Relaxed point defects in Mg3Zn3Li8S10 (Pmm2)

Each is one defect in a periodic cell, named by the atoms that it adds and removes. Nearby atoms may have rearranged, and its site needn't be the most stable one. Unless it was free, the lattice is the bulk crystal's, which may come from another functional.

P in place of one S atom (Li64Mg24PS79Zn24, charge +1), relaxed in r2SCAN:
192
Lattice="7.8957 -7.8962 0 -7.8957 -7.8962 0 0 0 -27.9524" pbc="T T T"
S -0.006 -15.784 -27.93
S -3.953 -11.837 -27.932
S -0.004 -11.836 -27.93
S 3.944 -11.837 -27.932
S -3.951 -7.889 -27.933
S -0.004 -7.889 -27.929
S 3.943 -7.89 -27.93
S -0.004 -3.942 -27.931
Mg -0.016 -13.808 -26.44
Mg -3.961 -9.861 -26.446
Mg -0.015 -9.861 -26.439
Mg 3.935 -9.863 -26.441
Mg -3.959 -5.914 -26.443
Mg -0.012 -5.914 -26.44
Mg 3.932 -5.913 -26.442
Mg -0.015 -1.966 -26.444
S -1.993 -13.794 -25.003
S 1.961 -13.811 -25.009
S -5.936 -9.855 -25.014
S 1.96 -9.856 -25.007
S 5.908 -9.859 -25.006
S -1.992 -9.846 -25.007
S -1.987 -5.911 -25.006
S 1.96 -5.903 -25.002
Zn -2.012 -11.812 -23.724
Zn 1.962 -11.835 -23.732
Zn -5.931 -7.888 -23.729
Zn -1.998 -7.877 -23.718
Zn 1.956 -7.881 -23.725
Zn 5.907 -7.88 -23.739
Zn -1.983 -3.938 -23.723
Zn 1.947 -3.924 -23.724
S -0.015 -15.775 -22.435
S -3.986 -11.795 -22.414
S -0.028 -11.825 -22.446
S 3.933 -11.836 -22.428
S -3.971 -7.876 -22.411
S -0.025 -7.861 -22.429
S 3.937 -7.868 -22.437
S -0.019 -3.915 -22.416
Zn -0.044 -13.795 -21.18
Zn 3.947 -9.85 -21.183
Zn -0.049 -9.848 -21.185
Zn 3.907 -5.885 -21.173
Zn -3.989 -9.832 -21.119
Zn -3.959 -5.906 -21.144
Zn -0.034 -5.889 -21.147
Zn -0.029 -1.941 -21.145
S 1.948 -9.839 -19.929
S 5.883 -5.896 -19.87
S 1.928 -13.779 -19.84
S 5.905 -9.851 -19.841
S -5.984 -9.794 -19.767
S -2.002 -9.85 -19.836
S -2.001 -5.9 -19.828
S 1.944 -5.865 -19.849
Mg 2.03 -11.763 -18.495
Mg 1.844 -7.884 -18.518
Mg 5.739 -7.862 -18.471
Mg -1.953 -11.836 -18.438
Mg -2.03 -7.878 -18.421
Mg -5.89 -7.796 -18.418
Mg -1.943 -3.923 -18.414
Mg 1.974 -3.915 -18.398
S 3.765 -8.021 -17.076
S 0.073 -11.708 -17.039
S -0.05 -7.826 -16.999
S -3.937 -3.985 -17.011
S 3.978 -3.987 -16.98
S 0.013 -3.871 -16.952
S -3.997 -7.898 -16.943
P 7.362 -7.684 -16.504
Zn 0.53 -13.606 -15.871
Zn 3.915 -6.059 -15.866
Zn -3.996 -9.912 -15.677
Zn 3.903 -9.932 -15.696
Zn 0.037 -9.768 -15.707
Zn -3.821 -5.906 -15.668
Zn 0.066 -5.864 -15.7
Zn -0.113 -1.937 -15.568
S 6.198 -6.513 -14.982
S -1.967 -9.894 -14.435
S 1.955 -9.857 -14.372
S -1.884 -5.972 -14.38
S 2.063 -5.931 -14.412
S 1.956 -1.985 -14.369
S -5.738 -5.858 -14.302
S -2.092 -2.161 -14.317
Mg 5.966 -8.068 -12.979
Mg -1.947 -7.925 -12.951
Mg 2.003 -7.882 -12.952
Mg 1.989 -3.965 -12.959
Mg 2.043 -11.782 -12.897
Mg -5.891 -7.904 -12.949
Mg -1.969 -4.073 -12.877
Mg -1.913 -11.627 -12.824
S -3.896 -11.886 -11.488
S 0.029 -11.876 -11.454
S -7.879 -7.899 -11.484
S -3.916 -7.92 -11.462
S 0.025 -7.924 -11.464
S 3.997 -7.883 -11.494
S -3.926 -3.969 -11.391
S 0.036 -3.979 -11.446
Li 0.019 -13.847 -10.081
Li -3.926 -9.891 -10.1
Li 0.026 -9.882 -10.081
Li 3.98 -9.861 -10.097
Li -3.928 -5.953 -10.074
Li 0.017 -5.949 -10.09
Li 3.979 -5.944 -10.086
Li 0.019 -1.983 -10.112
Li 5.948 -7.897 -9.954
Li -1.949 -11.873 -9.896
Li 2.019 -11.865 -9.902
Li -5.898 -7.914 -9.947
Li -1.953 -7.909 -9.939
Li 1.997 -7.909 -9.95
Li -1.949 -3.954 -9.906
Li 1.977 -3.969 -9.936
S -1.956 -13.834 -8.584
S -5.902 -9.886 -8.606
S -1.957 -9.886 -8.596
S 1.992 -9.876 -8.595
S -5.913 -5.944 -8.587
S -1.956 -5.938 -8.586
S 1.998 -5.937 -8.6
S -1.953 -1.971 -8.595
Li -3.936 -9.878 -7.157
Li 0.014 -9.876 -7.152
Li 3.962 -9.875 -7.156
Li 0.014 -5.93 -7.154
Li 0.014 -1.98 -7.16
Li 0.013 -13.828 -7.144
Li -1.963 -11.853 -7.111
Li 1.983 -11.852 -7.116
Li -5.912 -7.91 -7.124
Li -1.964 -7.905 -7.121
Li 1.985 -7.904 -7.124
Li 5.933 -7.906 -7.12
Li -3.936 -5.931 -7.149
Li 3.96 -5.931 -7.15
Li -1.964 -3.953 -7.12
Li 1.985 -3.958 -7.126
S 0.008 -11.848 -5.714
S -7.887 -7.903 -5.715
S -3.941 -7.904 -5.717
S 0.008 -7.902 -5.718
S 3.955 -7.901 -5.716
S -3.941 -3.952 -5.718
S 0.009 -3.952 -5.72
S 3.954 -3.953 -5.717
Li 0.003 -13.822 -4.285
Li -3.946 -9.873 -4.288
Li 0.003 -9.872 -4.286
Li 3.95 -9.873 -4.287
Li -5.918 -7.898 -4.252
Li -1.97 -7.898 -4.253
Li 1.978 -7.898 -4.252
Li 5.926 -7.898 -4.252
Li -3.945 -5.926 -4.288
Li 0.003 -5.925 -4.289
Li 3.95 -5.925 -4.287
Li -1.969 -3.949 -4.253
Li 1.977 -3.949 -4.253
Li 0.003 -1.978 -4.288
Li -1.97 -11.846 -4.25
Li 1.979 -11.845 -4.25
S -1.973 -9.87 -2.841
S 1.975 -9.87 -2.84
S -5.921 -5.922 -2.841
S -1.973 -5.922 -2.843
S 1.974 -5.922 -2.842
S 5.923 -5.922 -2.841
S -1.973 -1.974 -2.842
S 1.974 -1.974 -2.841
Li -0.001 -13.814 -1.475
Li -3.949 -9.866 -1.478
Li -0.001 -9.866 -1.475
Li 3.947 -9.867 -1.476
Li -3.948 -5.918 -1.477
Li -0.001 -5.919 -1.476
Li 3.947 -5.918 -1.476
Li -0.001 -1.97 -1.476
Li -1.976 -11.842 -1.321
Li 1.971 -11.842 -1.32
Li -5.925 -7.893 -1.321
Li -1.975 -7.893 -1.322
Li 1.971 -7.893 -1.321
Li 5.918 -7.893 -1.321
Li -1.976 -3.945 -1.323
Li 1.971 -3.945 -1.323

P in place of one S atom (Li64Mg24PS79Zn24, charge +3), relaxed in r2SCAN:
192
Lattice="7.8957 -7.8962 0 -7.8957 -7.8962 0 0 0 -27.9524" pbc="T T T"
S 0.002 -11.841 -27.909
S -7.894 -7.895 -27.908
S -3.947 -7.895 -27.914
S 0.002 -7.895 -27.908
S 3.947 -7.895 -27.913
S -3.946 -3.946 -27.913
S 0.002 -3.948 -27.909
S 3.946 -3.947 -27.915
Mg -0.012 -13.814 -26.432
Mg -3.959 -9.87 -26.44
Mg -0.011 -9.868 -26.429
Mg 3.937 -9.868 -26.435
Mg -3.957 -5.92 -26.438
Mg -0.007 -5.922 -26.431
Mg 3.935 -5.92 -26.438
Mg -0.008 -1.974 -26.432
S 1.966 -13.814 -24.996
S -1.989 -9.856 -24.995
S 1.966 -9.859 -24.988
S 5.912 -9.865 -24.999
S -1.984 -5.92 -24.999
S 1.968 -5.915 -24.988
S 5.906 -5.905 -24.997
S 1.97 -1.974 -24.994
Zn -2 -11.827 -23.729
Zn 1.964 -11.84 -23.731
Zn -5.926 -7.894 -23.734
Zn -1.989 -7.886 -23.721
Zn 1.964 -7.887 -23.714
Zn 5.914 -7.887 -23.743
Zn -1.978 -3.946 -23.738
Zn 1.964 -3.944 -23.718
S -0.009 -15.777 -22.443
S -3.962 -11.814 -22.408
S -0.024 -11.835 -22.443
S 3.942 -11.836 -22.44
S -3.965 -7.886 -22.422
S -0.017 -7.872 -22.433
S 3.951 -7.867 -22.427
S -0.012 -3.929 -22.434
Zn -0.031 -13.809 -21.185
Zn -0.054 -9.857 -21.186
Zn 3.946 -9.859 -21.187
Zn -3.948 -5.91 -21.173
Zn -0.031 -5.898 -21.162
Zn 3.916 -5.896 -21.151
Zn -0.018 -1.956 -21.181
Zn -3.974 -9.844 -21.135
S 1.937 -13.765 -19.87
S 5.922 -9.867 -19.863
S 1.947 -9.838 -19.944
S -1.997 -5.911 -19.853
S 1.943 -5.87 -19.862
S -2.001 -9.857 -19.842
S 5.911 -5.917 -19.847
S 1.92 -1.927 -19.807
Mg 2.026 -11.758 -18.503
Mg 1.838 -7.888 -18.526
Mg 5.705 -7.907 -18.486
Mg -5.781 -7.814 -18.527
Mg -1.956 -11.834 -18.431
Mg -2.021 -7.88 -18.427
Mg -1.96 -3.942 -18.434
Mg 1.979 -3.923 -18.403
S 0.071 -11.701 -17.054
S 3.761 -8.028 -17.082
S -3.991 -7.892 -16.959
S -0.051 -7.831 -17.014
S -3.943 -3.977 -17.032
S 3.974 -3.992 -16.987
S 0 -3.875 -16.973
P 7.328 -7.635 -16.433
Zn 0.546 -13.573 -15.864
Zn 3.859 -6.063 -15.877
Zn -3.993 -9.908 -15.702
Zn 3.869 -9.945 -15.702
Zn 0.028 -9.766 -15.706
Zn -3.826 -5.892 -15.684
Zn 0.05 -5.885 -15.701
Zn -0.131 -2.014 -15.553
S 6.172 -6.497 -14.98
S -1.983 -9.864 -14.454
S 1.943 -9.847 -14.378
S -1.896 -5.951 -14.397
S 2.042 -5.912 -14.417
S 1.936 -1.948 -14.412
S -5.73 -5.847 -14.31
S -2.106 -2.135 -14.338
Mg 5.945 -8.057 -12.955
Mg -1.955 -7.899 -12.954
Mg 1.978 -3.94 -12.964
Mg 2.031 -11.766 -12.892
Mg -5.9 -7.883 -12.943
Mg 1.988 -7.872 -12.948
Mg -1.975 -4.063 -12.878
Mg -1.923 -11.55 -12.791
S -3.915 -11.866 -11.497
S 0.024 -11.867 -11.453
S -7.889 -7.891 -11.496
S -3.925 -7.918 -11.474
S 0.013 -7.919 -11.472
S 3.984 -7.874 -11.497
S 0.028 -3.964 -11.461
S -3.928 -3.955 -11.404
Li 0.014 -13.84 -10.078
Li -3.934 -9.883 -10.089
Li 0.024 -9.876 -10.072
Li 3.975 -9.854 -10.09
Li -3.931 -5.948 -10.078
Li 0.013 -5.942 -10.093
Li 3.971 -5.933 -10.086
Li 0.013 -1.974 -10.108
Li -1.953 -11.869 -9.886
Li 2.015 -11.857 -9.9
Li -5.903 -7.909 -9.946
Li -1.957 -7.906 -9.942
Li 1.989 -7.903 -9.948
Li 5.94 -7.891 -9.948
Li 1.97 -3.96 -9.938
Li -1.953 -3.947 -9.908
S -1.96 -13.829 -8.584
S -5.907 -9.88 -8.604
S -1.961 -9.881 -8.594
S 1.991 -9.87 -8.593
S -5.914 -5.939 -8.59
S -1.958 -5.934 -8.591
S 1.994 -5.931 -8.602
S -1.955 -1.967 -8.594
Li -3.939 -9.876 -7.158
Li 0.014 -9.873 -7.152
Li 3.963 -9.872 -7.157
Li -3.936 -5.929 -7.154
Li 0.013 -5.928 -7.159
Li 3.957 -5.929 -7.152
Li 0.013 -1.978 -7.161
Li 0.013 -13.825 -7.147
Li -1.964 -11.851 -7.106
Li 1.983 -11.85 -7.114
Li -5.912 -7.907 -7.123
Li -1.964 -7.903 -7.12
Li 1.985 -7.9 -7.122
Li 5.932 -7.903 -7.117
Li -1.964 -3.951 -7.119
Li 1.984 -3.954 -7.125
S -3.941 -11.848 -5.709
S 0.009 -11.847 -5.706
S -7.886 -7.901 -5.708
S -3.94 -7.902 -5.709
S 0.009 -7.9 -5.71
S 3.956 -7.9 -5.706
S -3.939 -3.951 -5.71
S 0.009 -3.952 -5.712
Li 0.005 -13.823 -4.283
Li -3.943 -9.873 -4.286
Li 0.005 -9.872 -4.283
Li 3.952 -9.873 -4.286
Li -5.915 -7.899 -4.252
Li -1.967 -7.899 -4.253
Li 1.98 -7.898 -4.252
Li 5.929 -7.898 -4.25
Li -3.943 -5.926 -4.286
Li 0.004 -5.925 -4.288
Li 3.952 -5.925 -4.285
Li -1.966 -3.95 -4.253
Li 1.979 -3.95 -4.254
Li 0.005 -1.978 -4.287
Li -1.968 -11.846 -4.248
Li 1.982 -11.846 -4.25
S -1.969 -13.82 -2.824
S -1.969 -9.871 -2.825
S 1.979 -9.872 -2.826
S -5.917 -5.924 -2.825
S -1.969 -5.924 -2.826
S 1.977 -5.924 -2.827
S -1.968 -1.976 -2.825
S 1.977 -1.975 -2.826
Li 0.005 -13.817 -1.466
Li -3.945 -9.87 -1.471
Li 0.004 -9.87 -1.467
Li 3.952 -9.87 -1.469
Li -3.943 -5.921 -1.47
Li 0.004 -5.923 -1.467
Li 3.95 -5.922 -1.471
Li 0.005 -1.973 -1.467
Li -1.972 -11.844 -1.32
Li 1.975 -11.844 -1.322
Li -5.921 -7.897 -1.323
Li -1.972 -7.897 -1.322
Li 1.974 -7.897 -1.324
Li 5.923 -7.897 -1.322
Li -1.972 -3.949 -1.324
Li 1.974 -3.949 -1.326

P in place of one S atom (Li64Mg24PS79Zn24, charge +2, atomic moments summing to 0.5 μB), loosely relaxed in r2SCAN:
192
Lattice="7.8957 -7.8962 0 -7.8957 -7.8962 0 0 0 -27.9524" pbc="T T T"
S -3.951 -11.84 -27.934
S 0.001 -11.838 -27.931
S 3.946 -11.839 -27.933
S -7.893 -7.892 -27.933
S -3.95 -7.891 -27.935
S 0 -7.892 -27.931
S 3.945 -7.892 -27.934
S 0.001 -3.944 -27.931
Mg -0.005 -13.813 -26.456
Mg -3.957 -9.865 -26.458
Mg -0.008 -9.863 -26.451
Mg 3.936 -9.865 -26.455
Mg -3.958 -5.916 -26.458
Mg -0.007 -5.919 -26.453
Mg 3.935 -5.918 -26.458
Mg -0.005 -1.968 -26.455
S 1.967 -13.811 -25.006
S -5.927 -9.864 -25.008
S -1.987 -9.86 -25.011
S 1.965 -9.861 -25.002
S 5.913 -9.858 -25.017
S -1.986 -5.916 -25.014
S 1.966 -5.916 -25.006
S 5.912 -5.913 -25.02
Zn -1.981 -11.839 -23.76
Zn 5.911 -7.885 -23.759
Zn -1.975 -3.939 -23.762
Zn 1.96 -11.838 -23.748
Zn -5.925 -7.89 -23.749
Zn -1.984 -7.887 -23.749
Zn 1.968 -7.889 -23.737
Zn 1.965 -3.943 -23.749
S -0.012 -15.774 -22.441
S -0.026 -11.837 -22.436
S 3.946 -11.824 -22.448
S -3.963 -7.884 -22.417
S -0.018 -7.876 -22.437
S 3.952 -7.869 -22.429
S -0.014 -3.93 -22.438
S 3.945 -3.944 -22.435
Zn -0.051 -13.809 -21.194
Zn -3.942 -9.878 -21.19
Zn -0.047 -9.854 -21.194
Zn 3.946 -9.852 -21.2
Zn -3.928 -5.883 -21.198
Zn -0.024 -5.899 -21.182
Zn 3.92 -5.9 -21.165
Zn -0.03 -1.949 -21.201
S 1.938 -13.751 -19.876
S 1.957 -9.833 -19.929
S 1.943 -1.995 -19.855
S -1.978 -13.812 -19.81
S -1.998 -9.857 -19.829
S -1.992 -5.917 -19.841
S 1.949 -5.883 -19.85
S -1.971 -1.97 -19.841
Mg -5.52 -7.864 -18.746
Mg 2.026 -11.756 -18.51
Mg 1.856 -7.891 -18.517
Mg 5.669 -7.906 -18.502
Mg -1.964 -11.83 -18.422
Mg -1.965 -7.881 -18.42
Mg -1.967 -3.946 -18.438
Mg 1.976 -3.941 -18.404
S 0.073 -11.66 -17.04
S 3.779 -8.003 -17.031
S -3.956 -7.894 -16.958
S -0.02 -7.823 -16.979
S -3.947 -3.971 -17.013
S 3.964 -3.992 -16.966
S -0.01 -3.882 -16.966
P 7.224 -7.461 -16.199
Zn 0.622 -13.499 -15.869
Zn 3.786 -6.03 -15.823
Zn -3.99 -9.904 -15.7
Zn 3.86 -9.944 -15.683
Zn 0.025 -9.749 -15.663
Zn -3.816 -5.891 -15.68
Zn 0.033 -5.878 -15.674
Zn -0.158 -2.094 -15.494
S 6.029 -6.4 -14.771
S -1.993 -9.89 -14.432
S -5.984 -9.806 -14.423
S -1.904 -5.972 -14.371
S 1.995 -5.892 -14.371
S 1.946 -9.832 -14.348
S -5.703 -5.823 -14.281
S -2.12 -2.141 -14.308
Mg 1.973 -3.899 -12.952
Mg -1.91 -11.704 -12.873
Mg 2.038 -11.749 -12.86
Mg 5.901 -8.095 -12.877
Mg -5.912 -7.867 -12.923
Mg -1.967 -7.938 -12.929
Mg 1.973 -7.857 -12.913
Mg -1.982 -4.085 -12.851
S -3.907 -11.88 -11.524
S 0.02 -11.879 -11.459
S -3.941 -7.917 -11.461
S 0 -7.918 -11.454
S 3.953 -7.887 -11.45
S 7.89 -7.897 -11.481
S 0.026 -3.955 -11.454
S -3.926 -3.954 -11.379
Li 0.009 -13.842 -10.064
Li -3.931 -9.894 -10.094
Li 0.012 -9.884 -10.071
Li 3.964 -9.863 -10.051
Li -3.935 -5.949 -10.058
Li 0.009 -5.937 -10.08
Li 3.962 -5.928 -10.072
Li 0.01 -1.977 -10.083
Li -1.956 -11.863 -9.903
Li 2.005 -11.866 -9.881
Li -5.905 -7.915 -9.922
Li -1.963 -7.905 -9.92
Li 1.972 -7.909 -9.915
Li 5.931 -7.891 -9.906
Li 1.973 -3.968 -9.928
Li -1.952 -3.946 -9.884
S -1.965 -13.822 -8.589
S -1.965 -9.885 -8.602
S 1.98 -9.879 -8.589
S -5.918 -5.944 -8.589
S -1.96 -5.933 -8.589
S 1.989 -5.931 -8.6
S -1.956 -1.968 -8.587
S 1.99 -1.992 -8.61
Li -3.938 -9.879 -7.15
Li 0.01 -13.826 -7.137
Li 1.981 -11.854 -7.103
Li -1.966 -11.85 -7.106
Li 0.008 -9.877 -7.143
Li 3.958 -9.875 -7.139
Li -5.912 -7.911 -7.114
Li -1.965 -7.905 -7.114
Li 1.982 -7.903 -7.111
Li 5.932 -7.901 -7.104
Li -3.937 -5.93 -7.141
Li 0.011 -5.928 -7.145
Li 3.956 -5.928 -7.141
Li -1.964 -3.953 -7.106
Li 1.983 -3.957 -7.117
Li 0.015 -1.98 -7.146
S -3.941 -11.849 -5.72
S 0.006 -11.849 -5.717
S -7.886 -7.902 -5.718
S -3.94 -7.904 -5.721
S 0.007 -7.901 -5.721
S 3.954 -7.9 -5.717
S -3.941 -3.953 -5.719
S 0.009 -3.952 -5.721
Li 0.005 -13.822 -4.285
Li -3.943 -9.874 -4.289
Li 0.005 -9.873 -4.286
Li 3.953 -9.873 -4.286
Li -5.915 -7.899 -4.252
Li -1.968 -7.899 -4.252
Li 1.979 -7.898 -4.251
Li -3.943 -5.927 -4.288
Li 0.005 -5.925 -4.289
Li 3.953 -5.925 -4.286
Li -1.967 -3.95 -4.25
Li 1.98 -3.95 -4.253
Li 0.005 -1.978 -4.288
Li -1.969 -11.847 -4.249
Li 1.98 -11.846 -4.249
Li 5.928 -7.899 -4.249
S -1.97 -13.819 -2.842
S -5.918 -9.871 -2.845
S -1.97 -9.871 -2.843
S 1.977 -9.871 -2.844
S -5.918 -5.923 -2.844
S -1.97 -5.923 -2.844
S 1.977 -5.923 -2.845
S -1.97 -1.975 -2.843
Li 0.004 -13.815 -1.484
Li -3.946 -9.868 -1.486
Li 0.003 -9.868 -1.483
Li 3.95 -9.867 -1.485
Li -3.945 -5.919 -1.486
Li 0.002 -5.92 -1.484
Li 3.95 -5.92 -1.485
Li 0.004 -1.972 -1.484
Li -1.973 -11.843 -1.327
Li 1.974 -11.842 -1.33
Li -5.921 -7.895 -1.333
Li -1.973 -7.895 -1.33
Li 1.974 -7.895 -1.331
Li 5.923 -7.895 -1.328
Li -1.973 -3.946 -1.328
Li 1.974 -3.947 -1.332
